Relaxed point defects in Cs2Ga2TeSe3 (P1)

Each is one defect in a periodic cell, named by the atoms that it adds and removes. Nearby atoms may have rearranged, and its site needn't be the most stable one. Unless it was free, the lattice is the bulk crystal's, which may come from another functional.

One Se vacancy (Cs12Ga12Se17Te6, charge +2), loosely relaxed in r2SCAN:
47
Lattice="-10.9915 6.6943 0.2352 4.6347 -4.334 11.3743 0.8315 13.5659 0.0013" pbc="T T T"
Te -4.1 8.686 0.612
Te -0.751 1.881 0.657
Te -7.517 15.375 0.674
Ga 0.087 12.985 1.067
Ga -7.081 12.919 1.547
Ga -3.73 6.268 1.585
Cs -0.247 8.23 1.584
Cs -7.773 8.481 1.689
Cs -3.684 15.273 1.738
Se -1.627 11.796 2.151
Se -5.796 5.225 2.348
Se -9.139 11.851 2.264
Se -5.775 12.7 3.588
Se -2.467 6.191 3.658
Ga -7.901 11.805 4.344
Ga -0.779 11.778 4.341
Cs -0.467 3.253 4.396
Ga -4.529 5.166 4.406
Cs -4.122 9.408 4.48
Cs -7.064 16.156 4.547
Se 0.125 9.845 5.227
Se -4.203 2.978 5.384
Se -7.742 9.619 5.36
Te 1.927 6.423 6.063
Te -1.222 13.373 6.206
Te -5.677 6.391 6.431
Ga 2.355 4.022 7.097
Ga -5.201 3.99 7.344
Ga -0.831 10.911 7.256
Cs -1.772 6.257 7.435
Cs -5.11 13.002 7.414
Cs 1.78 -0.444 7.598
Se -2.916 9.923 7.91
Se 0.318 3.025 7.962
Se -6.423 16.518 8.165
Se 3.704 3.988 9.109
Se 0.408 10.788 9.3
Se -3.868 3.906 9.394
Cs 2.11 7.394 9.774
Ga 1.643 3.05 9.989
Ga -1.72 9.835 10.029
Cs -1.829 0.763 10.147
Cs -5.195 7.659 10.067
Ga -5.935 2.992 10.154
Se -1.447 7.622 10.936
Se 2.001 0.901 11.057
Se -4.901 14.307 11.131

One Se vacancy (Cs12Ga12Se17Te6, charge -2), relaxed in r2SCAN:
47
Lattice="-10.9915 6.6943 0.2352 4.6347 -4.334 11.3743 0.8315 13.5659 0.0013" pbc="T T T"
Te -0.785 1.926 0.553
Te -7.636 15.229 0.573
Te -4.19 8.61 0.691
Ga 0.535 13.054 1.431
Ga -7.437 12.399 1.482
Ga -3.694 6.18 1.557
Cs -0.273 8.474 1.574
Cs -3.882 14.808 1.715
Cs -7.872 8.657 1.975
Se -1.493 11.937 2.178
Se -5.717 5.078 2.325
Se 1.018 -0.627 3.464
Se -2.364 6.11 3.595
Se -5.988 12.638 3.631
Ga -8.419 11.787 4.124
Ga -0.244 11.992 4.253
Cs -0.447 2.919 4.432
Ga -4.446 5.13 4.377
Cs -3.906 9.738 4.431
Cs -7.225 16.054 4.419
Se 0.09 9.833 5.246
Se -4.165 2.961 5.385
Se -7.725 9.554 5.604
Te -1.423 13.273 6.227
Te -5.541 6.452 6.366
Te 1.876 6.555 6.363
Ga 2.314 4.125 7.131
Cs 1.718 -0.3 7.212
Ga -0.925 10.871 7.207
Ga -5.14 4.046 7.326
Cs -5.26 12.871 7.257
Cs -1.7 6.253 7.437
Se -2.948 9.785 7.928
Se 0.255 3.058 8.015
Se -6.387 16.6 8.049
Se 3.646 4.055 9.228
Se 0.35 10.925 9.252
Se -3.889 3.992 9.415
Cs 2.424 7.684 9.933
Ga 1.59 3.074 10.009
Ga -1.661 9.717 10.044
Ga -5.987 3.032 10.138
Cs -5.137 7.711 10.101
Cs -1.997 0.668 10.176
Se -1.049 7.558 10.76
Se 1.996 0.894 10.968
Se -4.847 14.4 11.075

One Se vacancy (Cs12Ga12Se17Te6, charge +1, atomic moments summing to 0.5 μB), relaxed in r2SCAN:
47
Lattice="-10.9915 6.6943 0.2352 4.6347 -4.334 11.3743 0.8315 13.5659 0.0013" pbc="T T T"
Te -4.19 8.624 0.595
Te -7.524 15.359 0.587
Te -0.8 1.811 0.778
Ga -7.076 12.927 1.501
Ga 0.15 12.895 1.525
Ga -3.759 6.221 1.581
Cs -0.275 8.332 1.59
Cs -3.697 15.177 1.72
Cs -7.861 8.362 1.784
Se -1.932 11.769 2.086
Se -9.129 11.863 2.251
Se -5.8 5.141 2.367
Se -5.799 12.758 3.57
Se -2.493 6.178 3.656
Ga -0.465 11.991 4.007
Ga -7.907 11.845 4.34
Cs -0.481 3.213 4.396
Ga -4.545 5.148 4.438
Cs -3.961 9.539 4.402
Cs -7.075 16.182 4.555
Se 0.232 9.958 5.049
Se -7.677 9.667 5.369
Se -4.223 2.982 5.464
Te 1.93 6.443 6.09
Te -1.21 13.366 6.074
Te -5.667 6.401 6.457
Ga 2.372 4.044 7.103
Ga -0.801 10.93 7.057
Ga -5.234 3.99 7.434
Cs -5.059 13.008 7.441
Cs 1.739 -0.432 7.518
Cs -1.773 6.203 7.474
Se -2.864 9.883 7.8
Se 0.33 3.027 7.939
Se -6.434 16.491 8.248
Se 3.693 3.994 9.137
Se 0.408 10.797 9.161
Se -3.941 3.888 9.5
Cs 2.241 7.484 9.851
Ga -1.689 9.842 9.926
Ga 1.622 3.039 9.985
Cs -1.872 0.726 10.112
Cs -5.225 7.629 10.103
Ga -6.009 2.935 10.318
Se -1.409 7.643 10.893
Se 1.971 0.881 11.034
Se -4.914 14.313 11.349

One Se vacancy (Cs12Ga12Se17Te6, charge -1, atomic moments summing to 0.6 μB), relaxed in r2SCAN:
47
Lattice="-10.9915 6.6943 0.2352 4.6347 -4.334 11.3743 0.8315 13.5659 0.0013" pbc="T T T"
Te -0.764 1.91 0.57
Te -4.186 8.597 0.581
Te -7.694 15.066 0.757
Ga -3.688 6.178 1.486
Ga 0.514 13.027 1.469
Cs -0.342 8.544 1.609
Ga -7.215 12.479 1.708
Cs -3.782 14.993 1.722
Cs -7.844 8.409 1.857
Se -1.537 11.973 2.221
Se -5.719 5.089 2.266
Se 0.987 -0.671 3.51
Se -2.381 6.105 3.537
Se -5.679 12.804 3.744
Ga -8.036 11.901 4.116
Ga -4.47 5.155 4.342
Ga -0.287 11.977 4.305
Cs -0.454 2.912 4.366
Cs -3.881 9.705 4.454
Cs -7.181 16.197 4.463
Se -7.704 9.677 5.337
Se 0.027 9.82 5.323
Se -4.174 2.998 5.376
Te 1.866 6.519 6.167
Te -5.599 6.466 6.335
Te -1.426 13.263 6.297
Ga 2.336 4.111 7.002
Cs 1.661 -0.449 7.279
Ga -5.183 4.062 7.31
Ga -0.997 10.852 7.279
Cs -1.718 6.263 7.437
Cs -5.218 13.004 7.358
Se 0.303 3.028 7.884
Se -3.035 9.79 8.024
Se -6.417 16.595 8.073
Se 3.661 4.034 9.081
Se -3.918 3.999 9.391
Se 0.255 10.845 9.354
Ga 1.612 3.063 9.905
Cs 2.303 7.607 9.907
Cs -1.936 0.759 10.086
Ga -5.998 3.014 10.147
Ga -1.763 9.674 10.12
Cs -5.183 7.639 10.19
Se 1.994 0.883 10.89
Se -1.25 7.485 10.896
Se -4.848 14.387 11.105

One Te vacancy (Cs12Ga12Se18Te5, charge +2), relaxed in r2SCAN:
47
Lattice="-10.9915 6.6943 0.2352 4.6347 -4.334 11.3743 0.8315 13.5659 0.0013" pbc="T T T"
Te -4.095 8.616 0.625
Te -7.6 15.344 0.632
Ga 0.69 12.501 1.538
Ga -7.166 12.905 1.546
Ga -3.723 6.194 1.575
Cs -0.281 8.226 1.714
Cs -3.74 15.263 1.685
Cs -7.663 8.482 1.907
Se -1.515 12.106 2.118
Se -5.805 5.176 2.325
Se -9.193 11.806 2.319
Se 0.985 -0.465 3.457
Se -5.841 12.816 3.571
Se -2.476 6.116 3.66
Ga -0.335 12.146 4.313
Cs -0.468 3.074 4.437
Ga -4.576 5.179 4.402
Cs -3.803 9.62 4.386
Ga -7.931 11.879 4.39
Cs -7.22 16.356 4.47
Se 0.051 9.957 5.183
Se -4.282 3.011 5.43
Se -7.585 9.736 5.446
Te 1.892 6.478 6.124
Te -1.43 13.359 6.307
Te -5.733 6.479 6.403
Ga 2.368 4.083 7.144
Ga -0.971 10.89 7.188
Cs -5.2 12.789 7.244
Ga -5.286 4.104 7.315
Cs 1.622 -0.454 7.416
Cs -1.777 6.276 7.389
Se -3.006 9.802 7.91
Se 0.343 3.033 7.972
Se -6.472 16.461 8.159
Se 3.693 4.032 9.183
Se 0.322 10.723 9.239
Se -3.939 3.977 9.433
Ga -5.737 2.591 9.819
Cs 2.086 7.354 9.932
Ga 1.663 3.004 10.003
Ga -1.778 9.774 9.997
Cs -1.756 0.707 10.107
Cs -5.267 7.713 10.085
Se 2.002 0.829 11.04
Se -1.524 7.574 10.958
Se -4.732 14.207 11.106

One Te vacancy (Cs12Ga12Se18Te5, charge -2), relaxed in r2SCAN:
47
Lattice="-10.9915 6.6943 0.2352 4.6347 -4.334 11.3743 0.8315 13.5659 0.0013" pbc="T T T"
Te -4.199 8.531 0.533
Te -7.518 15.345 0.67
Ga -3.675 6.135 1.486
Ga 0.211 13.681 1.532
Cs -8.107 8.064 1.625
Cs -0.24 8.689 1.567
Ga -7.104 12.909 1.599
Cs -3.533 15.104 1.799
Se -5.706 5.053 2.241
Se -9.164 11.841 2.338
Se -1.724 11.902 2.313
Se -2.359 6.086 3.517
Se 0.979 -0.668 3.723
Se -5.843 12.867 3.67
Ga -0.299 11.956 4.222
Cs -0.43 2.714 4.331
Ga -4.444 5.109 4.327
Cs -3.839 9.716 4.379
Ga -7.913 11.867 4.418
Cs -7.211 16.522 4.416
Se -0.047 9.738 5.249
Se -4.115 2.94 5.287
Se -7.588 9.681 5.37
Te 2 6.431 6.228
Te -5.592 6.392 6.283
Te -1.481 13.187 6.328
Ga 2.44 3.998 7.114
Ga -1.006 10.782 7.202
Cs 1.687 -0.662 7.324
Ga -5.164 3.92 7.311
Cs -1.726 6.201 7.307
Cs -5.08 13.158 7.787
Se 0.405 2.918 7.876
Se -6.415 16.478 7.86
Se -3.048 9.713 8.005
Se 3.737 3.906 9.177
Se -3.727 3.962 9.193
Se 0.316 10.692 9.262
Ga 1.649 2.928 9.942
Cs 2.473 7.615 10.023
Ga -1.756 9.727 10.046
Cs -2.088 0.79 10.065
Cs -5.254 7.297 10.104
Ga -6.265 3.577 10.338
Se 1.979 0.75 10.93
Se -1.427 7.555 11.036
Se -4.978 14.735 11.249

One Te vacancy (Cs12Ga12Se18Te5, charge +1, atomic moments summing to 0.5 μB), relaxed in r2SCAN:
47
Lattice="-10.9915 6.6943 0.2352 4.6347 -4.334 11.3743 0.8315 13.5659 0.0013" pbc="T T T"
Te -7.539 15.328 0.603
Te -4.092 8.584 0.651
Ga 0.668 12.864 1.156
Ga -7.133 12.902 1.532
Ga -3.712 6.166 1.637
Cs -0.247 8.403 1.665
Cs -3.71 15.234 1.679
Cs -7.679 8.488 1.867
Se -1.493 12.189 1.959
Se -9.185 11.853 2.314
Se -5.779 5.14 2.404
Se 0.966 -0.397 3.245
Se -5.846 12.841 3.591
Se -2.469 6.101 3.723
Ga -0.277 12.176 4.088
Cs -0.452 3.005 4.421
Cs -3.79 9.709 4.357
Ga -7.931 11.885 4.393
Ga -4.562 5.142 4.505
Cs -7.202 16.428 4.521
Se 0.084 9.987 5.048
Se -7.587 9.731 5.433
Se -4.281 2.996 5.588
Te 1.874 6.459 6.129
Te -1.416 13.316 6.159
Te -5.726 6.411 6.503
Ga 2.374 4.063 7.142
Ga -0.946 10.883 7.072
Cs 1.601 -0.475 7.362
Cs -5.158 12.956 7.361
Ga -5.325 4.025 7.529
Cs -1.831 6.132 7.474
Se -2.974 9.785 7.841
Se 0.355 2.993 7.985
Se -6.513 16.471 8.348
Se 0.326 10.733 9.148
Se 3.689 3.992 9.182
Se -4.048 3.92 9.639
Cs 2.135 7.378 9.896
Ga -1.754 9.775 9.933
Ga 1.662 2.969 10.024
Cs -1.839 0.731 10.096
Cs -5.267 7.685 10.122
Ga -5.943 2.605 10.269
Se -1.485 7.581 10.932
Se -4.704 13.892 11.007
Se 1.97 0.797 11.069

One Te vacancy (Cs12Ga12Se18Te5, charge -1, atomic moments summing to 0.6 μB), loosely relaxed in r2SCAN:
47
Lattice="-10.9915 6.6943 0.2352 4.6347 -4.334 11.3743 0.8315 13.5659 0.0013" pbc="T T T"
Te -4.144 8.536 0.589
Te -7.528 15.318 0.647
Ga 0.476 13.432 1.297
Ga -3.686 6.122 1.544
Cs -0.223 8.691 1.571
Ga -7.087 12.906 1.579
Cs -7.928 8.205 1.743
Cs -3.631 15.144 1.729
Se -1.605 12.079 2.171
Se -5.727 5.065 2.322
Se -9.149 11.833 2.321
Se 0.998 -0.572 3.572
Se -2.39 6.076 3.591
Se -5.842 12.872 3.669
Ga -0.28 12.062 4.166
Cs -0.448 2.818 4.325
Ga -4.48 5.128 4.414
Cs -3.783 9.77 4.358
Ga -7.918 11.874 4.412
Cs -7.229 16.534 4.49
Se 0.003 9.846 5.167
Se -4.181 2.978 5.447
Se -7.592 9.697 5.394
Te 1.933 6.441 6.189
Te -1.483 13.227 6.255
Te -5.636 6.429 6.374
Ga 2.399 4.021 7.118
Cs 1.621 -0.567 7.238
Ga -0.983 10.82 7.152
Ga -5.257 3.999 7.418
Cs -1.78 6.138 7.431
Cs -5.128 13.113 7.592
Se 0.364 2.944 7.909
Se -3.009 9.723 7.944
Se -6.491 16.536 8.06
Se 3.697 3.922 9.173
Se 0.329 10.716 9.212
Se -3.943 3.969 9.434
Ga 1.635 2.923 9.967
Cs 2.4 7.51 9.984
Ga -1.738 9.743 10.004
Cs -2.031 0.742 10.064
Cs -5.257 7.494 10.115
Ga -6.159 3.027 10.38
Se 1.943 0.739 10.965
Se -1.398 7.57 11.005
Se -4.848 14.237 11.099

One Cs vacancy (Cs11Ga12Se18Te6, charge -1), relaxed in r2SCAN:
47
Lattice="-10.9915 6.6943 0.2352 4.6347 -4.334 11.3743 0.8315 13.5659 0.0013" pbc="T T T"
Te -4.303 8.621 0.523
Te -0.717 1.821 0.558
Te -7.509 15.413 0.641
Ga 0.522 12.934 1.405
Ga -3.806 6.241 1.516
Cs -0.294 8.379 1.605
Ga -7.059 13.002 1.613
Cs -3.516 15.281 1.821
Cs -7.988 8.391 2.053
Se -1.543 11.886 2.158
Se -5.853 5.17 2.288
Se -9.093 11.964 2.41
Se 1.004 -0.853 3.42
Se -2.521 6.203 3.557
Se -5.747 12.951 3.661
Ga -0.278 11.886 4.228
Cs -3.759 9.743 4.348
Ga -4.581 5.212 4.352
Ga -7.831 11.966 4.468
Cs -7.187 16.339 4.478
Se 0.014 9.714 5.244
Se -4.229 3.048 5.355
Se -7.366 9.836 5.495
Te -1.45 13.176 6.196
Te 2.009 6.509 6.255
Te -5.72 6.475 6.372
Cs 1.569 -0.483 7.205
Ga 2.445 4.074 7.153
Cs -1.754 5.967 7.165
Ga -1 10.777 7.178
Ga -5.275 4.045 7.287
Cs -5.12 12.926 7.496
Se 0.415 2.952 7.832
Se -3.014 9.669 7.959
Se -6.484 16.543 8.055
Se 0.312 10.771 9.234
Se -3.951 3.933 9.327
Se 3.687 4.003 9.259
Ga 1.577 3.016 9.946
Cs -1.908 0.783 10.033
Cs 2.269 7.581 9.997
Ga -1.75 9.774 10.025
Ga -6.027 2.955 10.11
Cs -5.256 7.46 10.194
Se 1.91 0.855 10.981
Se -1.428 7.617 11.038
Se -4.867 14.308 11.019

One Ga vacancy (Cs12Ga11Se18Te6, charge -3), loosely relaxed in r2SCAN:
47
Lattice="-10.9915 6.6943 0.2352 4.6347 -4.334 11.3743 0.8315 13.5659 0.0013" pbc="T T T"
Te -4.269 8.737 0.184
Te -0.792 1.889 0.515
Te -7.808 15.387 0.677
Cs -0.722 7.696 1.516
Ga 0.447 13.05 1.488
Ga -7.175 13.004 1.574
Cs -3.703 15.528 1.678
Cs -7.735 8.247 1.794
Se -9.106 11.744 2.334
Se -1.613 12.026 2.28
Se -5.988 5.136 2.491
Se 0.897 -0.533 3.552
Se -5.799 12.96 3.572
Se -2.292 6.082 4.147
Cs -3.789 9.337 4.216
Cs -0.508 2.992 4.312
Ga -4.456 5.192 4.257
Ga -0.346 12.064 4.336
Ga -7.825 11.906 4.386
Cs -7.231 16.578 4.45
Se -4.316 2.905 5.326
Se 0.004 9.89 5.317
Se -7.397 9.762 5.365
Te 2.005 6.475 6.138
Te -5.701 6.388 6.433
Te -1.419 13.35 6.374
Ga 2.503 4.035 7.093
Ga -1.026 10.916 7.25
Cs 1.643 -0.594 7.335
Ga -5.242 3.976 7.258
Cs -5.115 13.042 7.396
Se 0.497 2.904 7.727
Cs -1.636 6.093 7.659
Se -3.088 9.838 7.927
Se -6.461 16.451 8.079
Se 3.803 4.028 9.104
Se -3.936 3.843 9.339
Se 0.207 10.831 9.348
Ga 1.699 2.901 9.942
Cs -5.282 7.505 10.04
Ga -1.915 9.885 10.047
Ga -6.031 2.943 10.131
Cs 2.306 7.436 10.071
Cs -1.506 0.99 10.336
Se 2.218 0.729 10.651
Se -1.518 7.712 10.99
Se -4.88 14.359 11.167

One Ga vacancy (Cs12Ga11Se18Te6, charge -2, atomic moments summing to 0.6 μB), relaxed in r2SCAN:
47
Lattice="-10.9915 6.6943 0.2352 4.6347 -4.334 11.3743 0.8315 13.5659 0.0013" pbc="T T T"
Te -0.795 1.77 0.371
Te -4.38 8.176 0.604
Te -7.644 15.366 0.683
Ga 0.463 12.963 1.382
Cs -3.55 15.924 1.463
Cs -0.555 7.964 1.632
Cs -7.974 8.416 1.74
Ga -7.095 12.993 1.689
Se -1.569 11.889 2.176
Se -5.634 5.658 2.311
Se -9.104 11.847 2.44
Se 0.871 -0.507 3.471
Se -5.812 12.992 3.734
Se -2.116 6.268 4.224
Ga -4.27 5.407 4.26
Ga -0.346 12.011 4.257
Cs -7.077 16.783 4.298
Cs -0.493 3.072 4.377
Cs -3.829 9.449 4.353
Ga -7.859 11.961 4.531
Se -4.253 3.049 5.091
Se 0.081 9.878 5.286
Se -7.488 9.81 5.556
Te 1.934 6.492 6.293
Te -1.533 13.25 6.269
Te -5.722 6.386 6.378
Ga -5.202 3.953 7.12
Cs 1.585 -0.583 7.184
Ga -1.02 10.845 7.209
Ga 2.343 4.065 7.256
Cs -5.205 12.794 7.534
Cs -1.691 6.176 7.7
Se 0.328 2.929 7.899
Se -6.383 16.352 7.903
Se -3.033 9.717 7.989
Se -3.905 3.792 9.197
Se 0.253 10.763 9.289
Se 3.554 4.02 9.353
Ga 1.584 2.659 10.046
Ga -5.989 2.86 9.981
Cs 2.283 7.591 10.043
Cs -1.783 0.807 10.145
Cs -5.37 7.486 10.064
Ga -1.807 9.766 10.081
Se 2.105 0.46 10.569
Se -1.451 7.614 11.118
Se -4.843 14.28 11.055

One interstitial Se atom (Cs12Ga12Se19Te6, charge -2), relaxed in r2SCAN:
49
Lattice="-10.9915 6.6943 0.2352 4.6347 -4.334 11.3743 0.8315 13.5659 0.0013" pbc="T T T"
Te -7.558 14.973 0.529
Te -0.961 2.108 0.659
Te -4.127 8.509 0.724
Ga -3.596 6.055 1.5
Cs -0.223 8.303 1.463
Ga 0.384 13.221 1.53
Ga -7.056 12.652 1.553
Cs -3.784 14.909 1.61
Cs -7.882 8.2 1.837
Se -1.546 11.909 2.083
Se -5.62 4.892 2.205
Se -9.129 11.565 2.311
Se 0.933 -0.538 3.522
Se -2.346 5.937 3.569
Se -5.76 12.549 3.619
Ga -0.167 11.604 4.149
Cs -7.245 16.522 4.221
Ga -4.478 5.064 4.332
Cs -0.453 2.799 4.4
Ga -7.905 11.736 4.374
Cs -3.477 9.66 4.474
Se 0.314 9.433 4.737
Se -4.216 2.98 5.522
Se -7.639 9.611 5.48
Te -1.476 12.991 5.934
Te 1.905 6.454 6.031
Te -5.729 6.483 6.154
Cs -5.279 13.594 6.947
Ga 2.415 4.125 7.107
Cs 1.393 -0.583 7.241
Cs -1.703 6.05 7.25
Ga -5.303 4.19 7.338
Se 0.382 3.063 7.934
Se -2.836 9.264 7.896
Ga -1.779 11.492 8.024
Se -6.543 16.812 8.158
Se 3.693 4.192 9.169
Se 0.268 10.727 9.276
Se -3.217 12.716 9.348
Se -4.068 4.329 9.424
Cs 2.422 7.656 9.881
Ga 1.687 3.123 9.981
Ga -1.611 9.381 9.976
Cs -1.767 1.37 10.137
Cs -5.266 7.767 10.076
Ga -6.112 3.285 10.247
Se 2.083 0.907 10.844
Se -1.221 7.27 11.044
Se -4.813 14.735 11.237

One interstitial Se atom (Cs12Ga12Se19Te6, charge -1, atomic moments summing to 0.6 μB), loosely relaxed in r2SCAN:
49
Lattice="-10.9915 6.6943 0.2352 4.6347 -4.334 11.3743 0.8315 13.5659 0.0013" pbc="T T T"
Te -7.562 15.032 0.374
Te -0.904 2.119 0.642
Te -4.106 8.506 0.668
Ga -3.616 6.059 1.469
Cs -0.216 8.373 1.494
Ga -7.041 12.624 1.507
Ga 0.366 13.246 1.563
Cs -3.752 15.061 1.582
Cs -7.892 8.222 1.852
Se -5.674 4.962 2.19
Se -1.604 12.025 2.195
Se -9.142 11.701 2.262
Se -2.379 5.951 3.547
Se 0.878 -0.487 3.579
Se -5.828 12.82 3.585
Ga -0.218 11.684 4.225
Ga -4.515 5.083 4.312
Cs -7.287 16.576 4.261
Cs -0.452 2.843 4.371
Cs -3.541 9.676 4.447
Ga -7.937 11.884 4.356
Se 0.235 9.516 4.821
Se -7.563 9.743 5.388
Se -4.247 2.983 5.486
Te 1.884 6.502 6.071
Te -1.52 13.032 6.116
Te -5.747 6.477 6.174
Cs -5.311 13.51 7.048
Ga 2.435 4.141 7.069
Cs -1.731 5.911 7.194
Cs 1.427 -0.619 7.272
Ga -5.314 4.164 7.331
Se 0.434 3.007 7.865
Se -2.739 9.136 7.871
Ga -1.651 11.305 7.999
Se -6.532 16.746 8.166
Se 3.711 4.167 9.136
Se 0.351 10.616 9.277
Se -4.061 4.27 9.414
Se -3.144 12.439 9.471
Ga 1.7 3.084 9.938
Cs 2.451 7.572 9.965
Cs -5.298 7.734 10.012
Ga -1.53 9.262 9.957
Cs -1.743 1.396 10.098
Ga -6.1 3.239 10.248
Se 2.049 0.869 10.821
Se -1.195 7.201 11.091
Se -4.843 14.681 11.278

One interstitial Te atom (Cs12Ga12Se18Te7, charge -2), loosely relaxed in r2SCAN:
49
Lattice="-10.9915 6.6943 0.2352 4.6347 -4.334 11.3743 0.8315 13.5659 0.0013" pbc="T T T"
Te -4.879 8.355 0.13
Te -0.813 2.06 0.37
Te -7.698 15.253 0.585
Te -1.168 9.396 0.749
Ga -3.946 6.243 1.346
Ga -6.977 12.896 1.535
Ga 0.367 13.259 1.512
Cs -3.734 15.478 1.499
Cs -8.077 8.069 1.77
Se -8.834 11.485 2.19
Se -5.926 5.125 2.34
Se -1.76 12.702 2.461
Cs 0.666 7.667 3.068
Se -2.61 6.285 3.381
Cs -3.648 9.844 3.54
Se 0.833 -0.379 3.605
Se -5.769 13.069 3.623
Cs -0.421 3.109 4.173
Ga -4.554 5.226 4.329
Ga -7.661 11.679 4.336
Ga -0.449 12.348 4.416
Cs -7.107 16.577 4.479
Se -7.12 9.514 5.087
Se -4.101 3.05 5.277
Se 0.06 10.175 5.35
Te 2.006 6.164 6.042
Te -5.649 6.394 6.422
Te -1.69 13.384 6.488
Ga 2.697 3.61 7.054
Cs 1.595 -0.669 7.299
Ga -5.151 3.969 7.267
Ga -1.108 10.967 7.288
Cs -1.651 6.043 7.531
Cs -5.294 12.563 7.53
Se 0.334 2.693 7.589
Se -2.986 9.586 7.932
Se -6.315 16.344 7.997
Se -3.879 3.953 9.32
Se 0.255 10.881 9.299
Se 3.459 4.102 9.489
Ga 1.358 2.93 9.749
Cs 2.359 7.669 9.878
Ga -1.751 9.732 10.016
Cs -2.079 0.758 10.108
Ga -5.96 3.01 10.118
Cs -5.521 7.855 10.309
Se 1.714 0.768 10.845
Se -1.227 7.607 10.989
Se -4.912 14.489 11.266

One interstitial Te atom (Cs12Ga12Se18Te7, charge -1, atomic moments summing to 0.5 μB), loosely relaxed in r2SCAN:
49
Lattice="-10.9915 6.6943 0.2352 4.6347 -4.334 11.3743 0.8315 13.5659 0.0013" pbc="T T T"
Te -4.815 8.319 0.159
Te -0.81 2.011 0.413
Te -7.742 15.218 0.63
Te -1.253 9.768 0.89
Ga -3.944 6.166 1.332
Ga -6.972 12.868 1.531
Ga 0.444 13.199 1.509
Cs -3.732 15.327 1.565
Cs -7.979 8.033 1.83
Se -8.818 11.453 2.245
Se -5.9 5.016 2.285
Se -1.668 12.51 2.432
Cs 0.523 7.666 2.904
Se -2.611 6.206 3.374
Se 0.897 -0.432 3.613
Se -5.744 13.007 3.632
Cs -3.633 9.759 3.828
Cs -0.484 3.035 4.139
Ga -4.569 5.157 4.296
Ga -7.678 11.754 4.363
Ga -0.364 12.257 4.421
Cs -7.129 16.575 4.456
Se -4.105 3.018 5.306
Se -7.258 9.652 5.398
Se 0.108 10.097 5.404
Te 1.956 6.288 6.047
Te -5.684 6.398 6.326
Te -1.635 13.372 6.431
Ga 2.411 3.841 6.994
Cs 1.609 -0.696 7.314
Ga -5.144 4.008 7.264
Ga -1.092 10.972 7.298
Cs -1.756 6.149 7.398
Se 0.331 2.764 7.576
Cs -5.225 12.757 7.606
Se -3.027 9.664 7.928
Se -6.301 16.402 8.017
Se 3.477 3.946 9.125
Se -3.878 4.051 9.32
Se 0.203 10.929 9.352
Ga 1.403 2.906 9.774
Cs 2.321 7.751 9.77
Ga -1.803 9.754 10.024
Cs -2.066 0.764 10.081
Ga -5.923 3.039 10.13
Cs -5.4 7.708 10.214
Se 1.787 0.757 10.824
Se -1.263 7.608 10.953
Se -4.785 14.514 11.252

One interstitial Te atom (Cs12Ga12Se18Te7, charge -3, atomic moments summing to 0.5 μB), loosely relaxed in r2SCAN:
49
Lattice="-10.9915 6.6943 0.2352 4.6347 -4.334 11.3743 0.8315 13.5659 0.0013" pbc="T T T"
Te -0.819 2.105 0.328
Te -7.694 15.332 0.545
Te -1.176 9.359 0.763
Ga -3.94 6.26 1.355
Ga -6.969 12.923 1.533
Ga 0.394 13.289 1.52
Cs -3.759 15.483 1.472
Cs -8.099 8.067 1.756
Se -8.847 11.459 2.199
Se -5.933 5.124 2.342
Se -1.766 12.742 2.468
Cs 0.702 7.658 3.074
Se -2.599 6.284 3.415
Cs -3.656 9.876 3.525
Se 0.866 -0.372 3.663
Se -5.747 13.068 3.676
Cs -0.434 3.099 4.165
Ga -4.561 5.228 4.33
Ga -7.655 11.684 4.325
Ga -0.44 12.357 4.41
Cs -7.114 16.564 4.475
Se -7.135 9.511 5.094
Se -4.12 3.041 5.265
Se 0.03 10.162 5.329
Te 2.003 6.164 6.053
Te -5.668 6.378 6.435
Te -1.677 13.385 6.498
Ga 2.692 3.616 7.048
Cs 1.59 -0.679 7.307
Ga -5.161 3.95 7.269
Ga -1.114 10.956 7.283
Cs -1.658 6.061 7.522
Cs -5.283 12.579 7.541
Se 0.339 2.693 7.581
Se -2.998 9.584 7.9
Se -6.324 16.325 7.992
Se -3.873 3.937 9.304
Se 0.266 10.859 9.277
Se 3.45 4.102 9.473
Ga 1.351 2.92 9.753
Cs 2.368 7.682 9.918
Ga -1.763 9.71 10.015
Cs -2.067 0.747 10.123
Ga -5.96 2.985 10.126
Cs -5.497 7.87 10.326
Se 1.724 0.763 10.855
Se -1.224 7.568 10.967
Se -4.857 14.47 11.285
Te -0.275 4.024 11.475

One interstitial Cs atom (Cs13Ga12Se18Te6, charge +1), loosely relaxed in r2SCAN:
49
Lattice="-10.9915 6.6943 0.2352 4.6347 -4.334 11.3743 0.8315 13.5659 0.0013" pbc="T T T"
Te -0.928 1.979 0.574
Te -4.161 8.593 0.633
Te -7.437 15.102 0.711
Ga -3.671 6.181 1.543
Ga -7.138 12.605 1.471
Ga 0.354 13.197 1.631
Cs -0.237 8.345 1.726
Cs -7.895 8.252 1.836
Cs -3.703 15.121 1.814
Se -5.714 5.083 2.295
Se -9.226 11.723 2.297
Se -1.626 11.965 2.295
Se -5.776 12.415 3.416
Se -2.404 6.12 3.609
Se 0.769 -0.389 3.717
Ga -7.92 11.719 4.335
Cs -7.313 16.89 4.333
Cs -0.457 3.056 4.381
Ga -4.497 5.195 4.381
Cs -3.755 9.546 4.448
Ga -0.403 11.987 4.374
Se 0.146 9.811 5.247
Se -4.118 3.068 5.455
Se -7.617 9.614 5.452
Te 1.922 6.41 6.037
Te -5.729 6.44 6.335
Cs -5.313 13.989 6.289
Te -1.631 13.053 6.463
Ga 2.384 4.043 7.104
Cs -1.738 5.938 7.296
Ga -0.909 10.638 7.254
Cs 1.548 -0.463 7.37
Ga -5.248 4.087 7.379
Se 0.341 3.006 7.931
Se -2.819 9.307 7.942
Se -6.483 16.641 8.182
Se 3.652 3.979 9.179
Cs -4.275 12.091 9.153
Se 0.365 10.664 9.319
Se -3.957 3.995 9.429
Ga 1.591 3.016 9.999
Cs 2.367 7.469 9.999
Ga -1.615 9.495 10.043
Cs -1.759 0.917 10.107
Cs -5.328 7.457 10.139
Ga -6.036 3.07 10.254
Se -1.391 7.306 10.948
Se 1.958 0.839 10.957
Se -4.754 14.558 11.428
